Relaxed surfaces of FeCoSi (Pnma)

Miller indices refer to the conventional cell with roughly a = 4.9 Å, b = 3.8 Å, c = 7.1 Å. A slab's termination, or an adsorbate's site, needn't be the most stable one. Unless it was free, the lattice is the bulk crystal's, which may come from another functional.

A (211) slab (24 Co, 24 Fe and 24 Si atoms, net moment 87.9 μB), relaxed in r2SCAN:
72
Lattice="8.0932 0 0 -3.6061 8.3048 0 0 0 25.1801" pbc="T T F"
Si 5.201 3.2 7.321
Fe 7.032 1.622 7.535
Si 1.126 2.885 7.486
Co 3.48 7.244 7.462
Si 0.966 0.141 7.585
Fe 5.375 5.684 7.567
Co -0.726 7.11 7.634
Fe 3.092 1.492 7.693
Si 1.377 8.174 7.726
Fe 1.282 5.615 7.786
Co -0.784 4.12 7.865
Co 3.157 3.899 8.171
Co 5.038 1.718 9.194
Si 3.35 5.929 9.251
Fe 6.957 0.169 9.498
Co 0.96 1.485 9.536
Si -0.757 5.741 9.488
Fe 5.244 4.3 9.557
Co -2.679 7.072 9.583
Fe 3.072 0.022 9.682
Fe 1.137 4.143 9.684
Si -0.986 2.727 9.774
Si 3.054 2.466 10.076
Co 1.358 6.548 10.302
Co 3.141 4.519 11.05
Si 5.112 0.371 11.163
Si 1.052 0.125 11.469
Fe 5.154 2.839 11.51
Co -0.887 4.188 11.535
Fe 3.422 7.044 11.523
Co 7.218 1.376 11.74
Fe 1.163 2.72 11.717
Si 5.28 5.465 11.668
Fe -0.704 6.865 11.684
Co 3.145 1.053 12.149
Si 1.207 5.157 12.117
Co 1.342 7.252 13.031
Si 3.28 3.148 13.063
Co -2.73 6.929 13.44
Fe 5.191 1.44 13.496
Si -0.793 2.84 13.512
Fe 3.324 5.584 13.463
Co 5.374 4.117 13.646
Fe 1.065 1.261 13.657
Fe -0.667 5.466 13.67
Si 3.435 8.18 13.711
Si -0.625 7.934 14.017
Co 1.346 3.785 14.13
Co 3.129 1.757 14.878
Si 1.433 5.839 15.104
Si 5.473 5.578 15.407
Fe 3.35 4.162 15.496
Fe 1.416 8.283 15.498
Co 7.167 1.233 15.597
Fe -0.756 4.005 15.623
Co 3.528 6.82 15.644
Si 5.244 2.564 15.692
Fe -2.47 8.135 15.683
Si 1.137 2.376 15.93
Co -0.551 6.587 15.986
Co 1.33 4.406 17.009
Co 5.271 4.185 17.315
Fe 3.205 2.69 17.394
Si 3.111 0.131 17.454
Co 5.213 1.195 17.546
Fe 1.395 6.813 17.487
Fe -0.888 2.621 17.613
Fe -2.545 6.683 17.645
Si 3.521 8.164 17.595
Co 1.007 1.061 17.719
Si 3.361 5.42 17.695
Si -0.714 5.104 17.859

A (010) slab (12 Co, 12 Fe and 12 Si atoms, net moment 44.5 μB), relaxed in r2SCAN:
36
Lattice="4.8584 0 0 0 7.135 0 0 0 23.69" pbc="T T F"
Si 3.387 3.934 6.925
Si 0.958 6.768 6.925
Co 0.961 4.364 7.03
Co 3.39 6.338 7.03
Fe 2.437 1.696 7.182
Fe 0.008 1.872 7.182
Si 3.855 0.588 8.895
Si 1.426 2.98 8.895
Fe 2.32 5.335 8.937
Fe 4.749 5.368 8.937
Co 1.475 0.478 9.054
Co 3.904 3.089 9.054
Fe 0.151 1.729 10.852
Fe 2.58 1.838 10.852
Co 0.91 4.061 10.873
Si 3.398 4.274 10.93
Si 0.969 6.429 10.93
Co 3.339 6.641 10.873
Co 1.519 0.493 12.817
Si 3.89 0.706 12.76
Si 1.461 2.861 12.76
Co 3.949 3.074 12.817
Fe 2.278 5.297 12.838
Fe 4.707 5.406 12.838
Co 0.954 4.046 14.636
Co 3.383 6.657 14.636
Fe 0.11 1.767 14.753
Fe 2.539 1.8 14.753
Si 3.433 4.155 14.795
Si 1.003 6.547 14.795
Fe 4.851 5.263 16.508
Fe 2.421 5.439 16.508
Co 1.468 0.797 16.66
Co 3.897 2.771 16.66
Si 3.9 0.367 16.765
Si 1.471 3.2 16.765

A (011) slab (16 Co, 16 Fe and 16 Si atoms, net moment 56.7 μB), relaxed in r2SCAN:
48
Lattice="4.8584 0 0 0 8.0932 0 0 0 26.5609" pbc="T T F"
Si 1.125 0.902 7.095
Si 1.304 4.949 7.095
Co 3.542 0.921 7.278
Co 3.745 4.967 7.278
Fe 0.072 2.932 8.106
Fe 2.357 6.979 8.106
Fe 2.515 2.96 8.155
Fe 4.772 7.006 8.155
Co 1.644 0.898 9.355
Si 4.011 1.044 9.427
Co 0.785 4.945 9.355
Si 3.276 5.09 9.427
Si 1.432 3.007 10.381
Si 0.998 7.054 10.381
Co 3.922 3.17 10.524
Co 3.366 7.217 10.524
Fe 0.167 1.083 11.598
Fe 2.602 1.173 11.629
Fe 2.262 5.13 11.598
Fe 4.685 5.22 11.629
Co 0.944 3.134 12.651
Co 1.485 7.181 12.651
Si 3.423 3.291 12.759
Si 3.865 7.338 12.759
Si 1.436 1.196 13.802
Si 0.993 5.243 13.802
Co 3.914 1.353 13.91
Co 3.373 5.399 13.91
Fe 2.256 3.314 14.932
Fe 0.173 7.361 14.932
Fe 4.691 3.404 14.963
Fe 2.597 7.451 14.963
Co 0.937 1.317 16.037
Co 1.493 5.364 16.037
Si 3.427 1.48 16.18
Si 3.861 5.527 16.18
Si 0.847 3.443 17.133
Si 1.582 7.49 17.133
Co 3.215 3.589 17.206
Co 4.073 7.636 17.206
Fe 2.343 1.528 18.406
Fe 0.086 5.574 18.406
Fe 4.787 1.555 18.455
Fe 2.501 5.601 18.455
Co 1.316 3.566 19.283
Co 1.113 7.613 19.283
Si 3.734 3.585 19.466
Si 3.554 7.632 19.466

A (212) slab (24 Co, 24 Fe and 24 Si atoms, net moment 85.8 μB), relaxed in r2SCAN:
72
Lattice="8.632 0 0 2.7345 8.6311 0 0 0 25.3801" pbc="T T F"
Si 9.927 7.062 7.43
Fe 8.599 0.482 7.778
Co 5.969 0.368 7.91
Fe 1.868 4.746 7.882
Si 4.195 4.665 8.107
Si 1.681 2.42 8.175
Co 2.274 0.241 8.401
Co 3.348 6.779 8.362
Fe 4.176 2.212 8.63
Si 6.991 2.173 8.781
Fe 5.723 6.404 8.828
Co 8.292 6.469 8.926
Fe 8.581 3.989 9.312
Si 7.066 8.359 9.319
Co 5.767 3.916 9.574
Fe 10.094 8.281 9.593
Si 10.311 5.86 9.947
Co 9.054 1.582 9.995
Co 2.249 3.616 10.174
Si 3.843 7.999 10.167
Fe 2.823 1.259 10.542
Co 5.571 1.267 10.515
Fe 4.137 5.568 10.532
Si 7.058 5.451 10.674
Si 4.323 3.077 11.15
Fe 7.301 3.031 11.234
Fe 8.567 7.375 11.241
Co 5.777 7.314 11.33
Si 7.556 0.653 11.74
Co 9.091 4.927 11.767
Si 1.07 2.7 11.923
Co 2.306 7.041 11.854
Fe 1.384 0.344 12.346
Co 5.545 4.648 12.287
Si 4.294 0.291 12.39
Fe 2.798 4.617 12.384
Fe 5.834 2.145 12.996
Fe 7.248 6.419 13.034
Si 4.338 6.471 12.99
Co 3.088 2.115 13.093
Si 7.562 4.062 13.458
Co 9.06 8.353 13.526
Co 8.173 1.836 13.613
Si 9.708 6.11 13.64
Fe 1.331 3.732 14.146
Fe 2.8 8.019 14.14
Co 5.589 8.08 14.05
Si 4.309 3.686 14.23
Si 1.574 1.311 14.706
Fe 4.495 1.195 14.848
Fe 5.809 5.504 14.838
Co 3.061 5.496 14.865
Co 6.383 3.147 15.206
Si 7.523 7.395 15.213
Si 6.953 0.903 15.433
Co 8.21 5.18 15.385
Co 2.865 2.847 15.806
Fe 9.904 7.113 15.787
Fe 8.684 2.774 16.068
Si 4.301 7.035 16.061
Co 0.34 0.294 16.454
Fe 2.909 0.358 16.552
Si 1.641 4.59 16.599
Fe 4.456 4.551 16.75
Co 6.358 6.521 16.979
Co 8.019 8.615 17.018
Si 6.951 4.343 17.205
Si 4.437 2.097 17.273
Fe 6.764 2.017 17.498
Co 2.663 6.394 17.47
Fe 8.665 6.281 17.602
Si 10.072 8.332 17.95

A (112) slab (20 Co, 20 Fe and 20 Si atoms, net moment 71.8 μB), relaxed in r2SCAN:
60
Lattice="6.1803 0 0 -1.4581 9.3262 0 0 0 24.9924" pbc="T T F"
Si 4.779 2.742 7.404
Co 0.183 4.439 7.409
Co 4.017 7.539 7.38
Si -0.489 9.205 7.387
Fe 2.839 1.394 7.469
Fe 2.041 5.952 7.834
Fe 4.875 0.351 8.334
Si 2.226 3.558 8.255
Si -0.255 6.633 8.434
Co 1.485 8.23 8.354
Co 0.565 1.931 8.519
Fe 4.22 4.951 8.496
Si 3.33 7.253 9.519
Co 4.202 2.342 9.609
Si 2.445 0.742 9.687
Fe 0.033 4.023 9.668
Fe -0.926 8.656 9.668
Co 2.414 5.157 10.106
Co 5.079 6.161 10.622
Fe 0.979 7.505 10.626
Si -0.132 1.368 10.652
Fe 1.871 2.883 10.779
Co 2.848 9.12 10.803
Si 4.16 4.118 11.071
Si 0.752 5.247 11.708
Co 1.872 0.267 11.907
Fe 2.869 6.595 11.945
Si 4.823 8.06 11.942
Fe 3.778 1.847 11.961
Co -0.163 3.187 12.253
Co 2.524 4.205 12.739
Fe 5.673 0.797 13.047
Fe 4.763 5.546 13.031
Co 0.489 7.126 13.085
Si 2.26 8.659 13.051
Si 1.609 2.145 13.284
Si 4.382 3.275 13.922
Fe 0.49 4.509 14.214
Co 4.236 7.598 14.19
Si 2.493 6.024 14.341
Co 3.463 1.231 14.371
Fe -0.076 9.214 14.366
Co -0.053 2.235 14.886
Fe 2.328 3.369 15.324
Si -0.084 6.651 15.306
Fe 1.829 8.062 15.325
Co 4.339 5.051 15.384
Si 5.212 0.14 15.474
Fe 4.321 2.442 16.497
Co 1.796 5.462 16.474
Si 2.616 0.759 16.559
Co -0.582 8.489 16.638
Si 0.136 3.835 16.737
Fe 3.667 7.041 16.658
Fe 0.32 1.44 17.158
Fe -0.478 5.998 17.523
Co 2.178 2.954 17.583
Si 3.763 4.65 17.588
Si 1.392 7.514 17.606
Co 3.066 9.18 17.613

A (113) slab (24 Co, 24 Fe and 24 Si atoms, net moment 86.2 μB), relaxed in r2SCAN:
72
Lattice="6.1803 0 0 0.903 11.492 0 0 0 25.1514" pbc="T T F"
Fe 0.158 0.122 7.092
Si 6.686 9.185 7.362
Co 5.778 7.092 7.646
Si 3.363 3.082 7.695
Co 2.45 0.981 7.786
Fe 2.772 10.087 7.957
Fe 5.14 4.623 8.193
Si 5.072 11.027 8.154
Si 1.142 5.596 8.34
Co 5.05 1.66 8.364
Co 2.15 7.729 8.36
Fe 0.963 3.08 8.635
Fe 4.676 8.849 8.865
Si 4.088 6.589 9.22
Co 2.901 4.594 9.321
Si 0.806 0.671 9.368
Co 0.923 9.962 9.542
Fe 2.842 1.997 9.866
Fe 6.479 7.527 9.863
Si 4.901 3.258 10.097
Co 3.548 10.911 10.112
Si 2.723 8.754 10.332
Co 0.433 4.776 10.396
Fe 4.762 0.708 10.605
Fe 2.244 6.409 10.813
Co 0.58 2.201 11.137
Si 5.399 9.775 11.091
Si 2.236 3.807 11.383
Co 4.571 7.656 11.389
Fe 4.267 5.213 11.552
Fe 1.416 11.074 11.618
Co 1.038 8.572 11.938
Si 2.523 0.911 11.989
Si 6.468 6.401 12.149
Co 4.159 2.535 12.183
Fe 3.331 9.85 12.494
Fe 6.113 3.996 12.658
Si 2.977 7.445 13.003
Co 5.286 11.311 12.969
Si 6.018 1.443 13.163
Co 2.226 5.274 13.214
Fe 1.848 2.772 13.534
Fe 5.177 8.633 13.599
Co 4.873 6.19 13.762
Si 1.028 10.039 13.769
Co 1.781 0.153 14.014
Si 4.046 4.071 14.061
Fe 1.02 7.437 14.338
Fe 3.78 1.646 14.547
Si 0.541 5.092 14.82
Co 2.831 9.07 14.755
Co 5.896 2.935 15.04
Si 4.543 10.588 15.054
Fe 5.699 0.358 15.286
Fe 2.966 6.319 15.289
Co 2.341 3.884 15.609
Si 1.556 1.683 15.783
Co 6.543 9.252 15.831
Si 5.356 7.257 15.932
Fe 4.769 4.998 16.287
Fe 2.301 10.766 16.516
Co 3.492 0.694 16.787
Co 1.114 6.117 16.791
Si 2.122 8.25 16.812
Si 4.373 2.819 16.998
Fe 4.304 9.223 16.959
Fe 0.492 3.759 17.194
Co 6.091 1.373 17.365
Co 3.666 6.754 17.506
Si 6.082 10.764 17.456
Si 2.759 4.661 17.79
Fe 2.203 2.232 18.059
